Relaxed structures from a DFT study of the etch step *Al + *NH2 + HI(g) → *Al-I + NH3(g) (HI turning NH2 into NH3) on AlN(0001), with NH2 on three in four of the top Al atoms and NH3 on the rest

They can include metastable forms, forms that only their symmetry keeps from distorting, and reference structures, such as a clean host or a free molecule. Many lattices were held, and may come from another functional. Learned potentials proposed many of the starting structures, and made any amorphous part.

A slab (48 Al, 34 H, 1 I and 59 N atoms), relaxed in r2SCAN+rVV10 with the first 57 atoms held:
142
Lattice="10.7517 0 0 -5.3759 9.3113 0 0 0 27.5" pbc="T T F"
H 1.787 0.009 6
H -0.886 1.552 6
H 1.786 3.095 6
H 7.163 3.113 6
H 4.49 4.656 6
H 1.787 6.216 6
H 7.163 6.199 6
H -0.885 7.759 6
H 1.787 9.303 6
N 7.169 0.002 7.022
N 4.48 1.552 7.023
N 9.854 1.552 7.022
N 1.793 3.106 7.022
N 7.169 3.103 7.022
N -0.896 4.656 7.023
N 4.478 4.656 7.022
N -3.583 6.209 7.023
N 1.793 6.206 7.022
N -0.897 7.76 7.023
N 4.48 7.759 7.023
N -3.583 9.31 7.023
Al 3.621 0.063 7.587
Al 0.896 1.552 7.617
Al 6.199 1.552 7.587
Al 3.62 3.041 7.587
Al -1.755 3.167 7.587
Al 0.823 4.656 7.587
Al 6.272 4.656 7.617
Al -1.755 6.144 7.587
Al 3.62 6.271 7.587
Al 0.896 7.76 7.617
Al 6.199 7.759 7.587
Al 3.621 9.248 7.587
N 3.584 0 9.482
N 8.96 0 9.482
N 0.896 1.552 9.482
N 6.272 1.552 9.482
N -1.792 3.104 9.482
N 3.584 3.104 9.482
N 0.896 4.656 9.482
N 6.272 4.656 9.482
N -1.792 6.207 9.482
N 3.584 6.207 9.482
N -4.48 7.759 9.482
N 0.896 7.759 9.482
Al 1.792 0 10.07
Al 7.168 0 10.07
Al -0.896 1.552 10.07
Al 4.48 1.552 10.07
Al 1.792 3.104 10.07
Al 7.168 3.104 10.07
Al -0.896 4.656 10.07
Al 4.48 4.656 10.07
Al -3.584 6.207 10.07
Al 1.792 6.207 10.07
Al -0.896 7.759 10.07
Al 4.48 7.759 10.07
N -0.889 1.556 11.943
N 1.783 3.106 11.945
N 7.169 3.113 11.942
N 4.487 4.653 11.945
N 1.795 6.204 11.947
N 1.793 0.006 11.95
N 4.466 1.552 11.95
N -0.898 4.661 11.953
N -3.583 6.204 11.953
N -0.901 7.754 11.952
N 4.489 7.757 11.95
N 1.789 9.305 11.98
Al 8.993 0.004 12.533
Al 6.256 1.583 12.518
Al 0.879 7.724 12.54
Al 0.9 1.559 12.586
Al -1.787 3.108 12.576
Al 3.567 3.117 12.565
Al 0.89 4.652 12.585
Al 6.274 4.659 12.59
Al -1.799 6.199 12.59
Al 3.593 6.199 12.566
Al -4.465 7.76 12.575
Al -1.8 9.306 12.568
N 6.255 1.555 14.407
N -1.789 3.098 14.436
N 3.568 3.11 14.435
N 3.605 6.206 14.434
N 0.884 7.748 14.445
N -4.465 7.775 14.447
N 3.585 9.31 14.435
N 0.893 1.56 14.451
N 6.279 4.646 14.461
N 0.894 4.676 14.454
N -1.795 6.221 14.482
N -1.781 9.303 14.461
Al 7.162 0.004 14.696
Al 4.465 1.569 14.982
Al 4.501 7.751 15.013
Al 1.79 0.025 15.097
Al -0.888 1.571 15.098
Al 1.77 3.12 15.105
Al 7.187 3.097 15.099
Al -0.9 4.648 15.119
Al 4.49 4.648 15.085
Al 1.821 6.199 15.089
Al 7.15 6.205 15.115
Al -0.901 7.756 15.05
N 1.87 0.255 16.908
N 9.841 1.363 16.929
N 4.512 1.735 16.886
N 7.252 2.837 16.908
N 1.674 3.214 16.919
N 4.522 4.505 16.92
N -1.045 4.611 16.931
N 6.947 6.241 16.936
N 2.088 6.402 16.881
N 4.514 7.879 16.917
H 4.559 2.769 17.069
H 3.634 1.335 17.245
H 8.092 3.342 17.216
H 2.837 5.817 17.23
H 4.612 8.892 17.174
H 0.986 0.536 17.322
H 8.9 1.514 17.295
H 5.299 7.305 17.268
H 3.608 7.523 17.256
H 5.302 1.299 17.353
H -0.335 2.084 17.36
H 1.645 4.1 17.402
H -0.273 4.199 17.438
H 3.672 4.304 17.431
H -1.339 5.449 17.41
H 7.157 5.388 17.447
H -3.319 6.974 17.44
H 1.886 2.448 17.539
H 6.49 3.213 17.46
H 5.15 5.081 17.467
H -3.061 8.907 17.53
H 1.339 6.422 17.556
I -0.64 7.96 17.727
H 7.922 3.517 19.431
H -2.29 5.033 19.627
N 7.635 4.45 19.715
H 7.418 4.402 20.705
